Relaxed structures: Pn-3m Cu2O(110) on C2/m BiSe2(100)

2 cells of Cu2O(110) on 1 of BiSe2(100), with [001] along [010]; the film is strained by +1.2% and −1.8% in the plane and +0.5% along its normal. The learned potential PET-MAD placed the film on the substrate, for up to three pairs of terminations. DFT then relaxed up to 6 Å on each side of the interface, with the rest of the substrate held and the rest of the film rigid, and the same atoms of each slab alone.

The interface (16 Bi, 64 Cu, 32 O and 32 Se atoms), relaxed in r2SCAN+rVV10:
144
Lattice="4.1622 0 0 0 12.1382 0 0 0 64" pbc="T T F"
Se 0.021 0.497 7.302
Bi 1.554 4.266 8.038
Se 2.446 6.601 8.509
Bi 2.107 12.075 9.091
Se 0.016 9.944 9.26
Se 3.591 4.073 9.911
Se 0.013 1.92 10.901
Se 0.012 8.915 11.41
Bi 2.103 6.903 11.791
Se 2.044 11.706 12.491
Bi 2.081 2.245 13.03
Se 0 5.174 13.181
Se 2.081 8.134 14.262
Bi 0 11.063 14.413
Se 0 1.593 14.984
Bi 0 6.488 15.572
Se 2.081 4.425 15.912
Se 2.081 11.265 16.566
Se 2.081 9.092 17.532
Se 2.081 3.793 18.186
Bi 0 1.731 18.526
Se 0 6.626 19.114
Bi 0 9.294 19.685
Se 2.081 0.084 19.836
Se 0 3.045 20.918
Bi 2.081 5.973 21.069
Se 2.081 8.642 21.639
Bi 2.081 1.398 22.228
Se 0 11.474 22.568
Se 0 6.176 23.222
Se 0 4.003 24.187
Se 0 10.842 24.841
Bi 2.081 8.78 25.181
Se 2.081 1.536 25.77
Bi 2.081 4.205 26.34
Se 0 7.133 26.491
Se 2.081 10.094 27.573
Bi 0 0.884 27.724
Se 4.127 3.582 28.288
Bi 4.149 8.484 28.914
Se 1.983 6.476 29.63
Se 2.107 1.156 29.748
Se 1.228 11.256 30.731
Bi 3.356 4.094 31.415
Se 1.349 6.195 31.973
Se 3.878 9.058 32.26
Se 1.017 2.393 32.494
Bi 3.414 11.662 32.745
Cu 1.809 8.273 33.123
Cu 3.676 2.822 34.11
O 0.105 5.389 34.835
O 0.439 11.605 34.751
Cu 1.125 6.868 35.135
O 2.164 8.395 35.119
Cu 1.325 10.023 35.137
Cu 1.358 1.021 35.21
O 2.357 2.569 35.422
Cu 1.29 4.096 35.363
Cu 3.591 11.527 36.319
Cu 3.352 5.539 36.404
Cu 3.383 8.46 36.48
Cu 3.578 2.464 36.771
O 0.357 8.585 37.938
Cu 1.479 10.042 37.912
O 2.63 11.481 37.903
Cu 1.614 0.865 38.031
O 2.47 5.58 38.03
Cu 1.396 7.069 38.011
O 0.623 2.404 38.142
Cu 1.539 4.001 38.123
Cu 3.56 2.459 39.495
Cu 3.56 5.494 39.493
Cu 3.56 8.528 39.495
Cu 3.56 11.563 39.493
Cu 1.481 0.939 41.002
O 2.512 2.46 41.001
Cu 1.48 3.979 41
O 0.444 5.494 41.001
Cu 1.481 7.008 41.002
O 2.512 8.529 41.001
Cu 1.48 10.048 41
O 0.444 11.563 41.001
Cu 3.56 2.46 42.507
Cu 3.56 5.494 42.508
Cu 3.56 8.529 42.507
Cu 3.56 11.563 42.508
Cu 1.48 0.945 44.014
O 0.444 2.46 44.014
Cu 1.481 3.974 44.015
O 2.512 5.494 44.014
Cu 1.48 7.014 44.014
O 0.444 8.529 44.014
Cu 1.481 10.043 44.015
O 2.512 11.563 44.014
Cu 3.56 2.459 45.522
Cu 3.56 5.494 45.521
Cu 3.56 8.528 45.522
Cu 3.56 11.563 45.521
Cu 1.481 0.939 47.029
O 2.512 2.46 47.028
Cu 1.48 3.979 47.028
O 0.444 5.494 47.028
Cu 1.481 7.008 47.029
O 2.512 8.529 47.028
Cu 1.48 10.048 47.028
O 0.444 11.563 47.028
Cu 3.56 2.46 48.534
Cu 3.56 5.494 48.536
Cu 3.56 8.529 48.534
Cu 3.56 11.563 48.536
Cu 1.48 0.945 50.041
O 0.444 2.46 50.042
Cu 1.481 3.974 50.042
O 2.512 5.494 50.042
Cu 1.48 7.014 50.041
O 0.444 8.529 50.042
Cu 1.481 10.043 50.042
O 2.512 11.563 50.042
Cu 3.56 2.459 51.549
Cu 3.56 5.494 51.548
Cu 3.56 8.528 51.549
Cu 3.56 11.563 51.548
Cu 1.527 0.931 53.046
Cu 1.523 3.996 53.042
O 0.459 5.5 53.026
Cu 1.527 7 53.046
Cu 1.523 10.066 53.042
O 0.459 11.569 53.026
O 2.55 2.465 53.067
O 2.55 8.534 53.067
Cu 3.413 5.492 54.428
Cu 3.413 11.561 54.428
Cu 3.659 2.464 54.554
Cu 3.659 8.533 54.554
Cu 1.716 1.053 55.881
Cu 1.712 3.874 55.887
Cu 1.716 7.122 55.881
Cu 1.712 9.943 55.887
O 0.601 2.463 55.998
O 0.601 8.532 55.998
O 2.582 5.497 56.128
O 2.582 11.566 56.128
Cu 0.218 5.497 56.709
Cu 0.218 11.566 56.709

The strained slab of Pn-3m Cu2O(110) alone (64 Cu and 32 O atoms), relaxed in r2SCAN+rVV10:
96
Lattice="4.1622 0 0 0 12.1382 0 0 0 35.84" pbc="T T F"
Cu 0.197 2.45 6.761
Cu 0.2 8.518 6.757
O 2.548 2.451 7.259
O 2.554 8.52 7.264
O 0.595 5.487 7.462
O 0.594 11.553 7.46
Cu 1.707 0.827 7.556
Cu 1.707 4.074 7.556
Cu 1.709 6.898 7.558
Cu 1.707 10.141 7.556
Cu 3.673 5.487 8.922
Cu 3.672 11.556 8.921
Cu 3.352 2.452 8.999
Cu 3.361 8.522 9
Cu 1.487 0.948 10.394
O 0.419 2.455 10.393
Cu 1.488 3.961 10.395
O 2.528 5.488 10.381
Cu 1.491 7.016 10.397
O 0.425 8.524 10.397
Cu 1.492 10.032 10.397
O 2.529 11.56 10.381
Cu 3.55 2.454 11.897
Cu 3.55 5.489 11.896
Cu 3.55 8.523 11.897
Cu 3.55 11.558 11.896
Cu 1.471 0.934 13.404
O 2.502 2.454 13.403
Cu 1.47 3.974 13.403
O 0.434 5.489 13.403
Cu 1.471 7.003 13.404
O 2.502 8.523 13.403
Cu 1.47 10.043 13.403
O 0.434 11.558 13.403
Cu 3.55 2.454 14.91
Cu 3.55 5.488 14.911
Cu 3.55 8.523 14.91
Cu 3.55 11.557 14.911
Cu 1.47 0.939 16.416
O 0.434 2.454 16.417
Cu 1.471 3.968 16.418
O 2.502 5.489 16.417
Cu 1.47 7.008 16.416
O 0.434 8.523 16.417
Cu 1.471 10.037 16.418
O 2.502 11.558 16.417
Cu 3.55 2.454 17.925
Cu 3.55 5.489 17.923
Cu 3.55 8.523 17.925
Cu 3.55 11.558 17.923
Cu 1.471 0.934 19.431
O 2.502 2.454 19.431
Cu 1.47 3.974 19.43
O 0.434 5.489 19.431
Cu 1.471 7.003 19.431
O 2.502 8.523 19.431
Cu 1.47 10.043 19.43
O 0.434 11.558 19.431
Cu 3.55 2.454 20.937
Cu 3.55 5.488 20.938
Cu 3.55 8.523 20.937
Cu 3.55 11.557 20.938
Cu 1.47 0.939 22.444
O 0.434 2.454 22.444
Cu 1.471 3.968 22.445
O 2.502 5.489 22.444
Cu 1.47 7.008 22.444
O 0.434 8.523 22.444
Cu 1.471 10.037 22.445
O 2.502 11.558 22.444
Cu 3.55 2.454 23.952
Cu 3.55 5.489 23.951
Cu 3.55 8.523 23.952
Cu 3.55 11.558 23.951
Cu 1.517 0.926 25.448
Cu 1.513 3.991 25.445
O 0.449 5.495 25.428
Cu 1.517 6.995 25.448
Cu 1.513 10.06 25.445
O 0.449 11.564 25.428
O 2.54 2.459 25.47
O 2.54 8.529 25.47
Cu 3.403 5.487 26.831
Cu 3.403 11.556 26.831
Cu 3.65 2.458 26.957
Cu 3.65 8.527 26.957
Cu 1.706 1.048 28.284
Cu 1.702 3.868 28.29
Cu 1.706 7.117 28.284
Cu 1.702 9.938 28.29
O 0.591 2.457 28.4
O 0.591 8.526 28.4
O 2.572 5.491 28.53
O 2.572 11.56 28.53
Cu 0.208 5.492 29.112
Cu 0.208 11.561 29.112
